Relaxed structures: CuCdAlS3

In CuCdAlS3, every S atom was replaced by O or Se. Each began in the structure of CuCdAlS3, and the atoms and the lattice relaxed within its symmetry.

CuCdAlO3 (Cm), unstable to distortion according to a learned potential, relaxed in PBEsol (VASP):
{"group": "Cm", "cell": {"a": 10.77, "b": 3.125, "c": 4.716, "beta": 111.68}, "sites": [["Al", "2a", 0.1612, 0.5, 0.6475], ["Cd", "2a", 0.3302, 0, 0.2826], ["Cu", "2a", 0.4704, 0.5, 0.9898], ["O", "2a", 0.0365, 0.5, 0.2798], ["O", "2a", 0.152, 0, 0.8338], ["O", "2a", 0.3194, 0.5, 0.6062]]}

CuCdAlSe3 (Cm), relaxed in PBEsol (VASP):
{"group": "Cm", "cell": {"a": 13.396, "b": 4.032, "c": 5.77, "beta": 115.35}, "sites": [["Al", "2a", 0.3429, 0, 0.3708], ["Cd", "2a", 0.1706, 0.5, 0.6862], ["Cu", "2a", 0.0007, 0, 0.9999], ["Se", "2a", 0.1689, 0, 0.3927], ["Se", "2a", 0.3514, 0.5, 0.1316], ["Se", "2a", 0.4958, 0, 0.7789]]}

CuCdAlSe3 (Cm), held on the lattice of CuCdAlS3, relaxed in r2SCAN (VASP):
{"group": "Cm", "cell": {"a": 12.819, "b": 3.835, "c": 5.531, "beta": 115.36}, "sites": [["Al", "2a", 0.1577, 0.5, 0.6319], ["Cd", "2a", 0.3276, 0, 0.308], ["Cu", "2a", 0.0001, 0, 0.9997], ["Se", "2a", 0.005, 0.5, 0.2236], ["Se", "2a", 0.1474, 0, 0.8658], ["Se", "2a", 0.3318, 0.5, 0.6108]]}

CuCdAlSe3 (Cm), held on the lattice of CuCdAlS3, relaxed in PBEsol (VASP):
{"group": "Cm", "cell": {"a": 12.729, "b": 3.823, "c": 5.485, "beta": 115.32}, "sites": [["Al", "2a", 0.1581, 0.5, 0.6298], ["Cd", "2a", 0.3257, 0, 0.3078], ["Cu", "2a", 0.0018, 0, 0.0039], ["Se", "2a", 0.0027, 0.5, 0.2205], ["Se", "2a", 0.147, 0, 0.8654], ["Se", "2a", 0.3343, 0.5, 0.6125]]}
